Relaxed crystal structures

Zr5Ge2As2 (Cmce), relaxed in PBEsol:
{"group": "Cmce", "cell": {"a": 13.565, "b": 7.126, "c": 7.064}, "sites": [["Zr", "4a", 0, 0, 0], ["Zr", "16g", 0.1373, 0.1654, 0.3353], ["Ge", "8f", 0, 0.131, 0.6304], ["As", "8d", 0.2016, 0, 0]]}
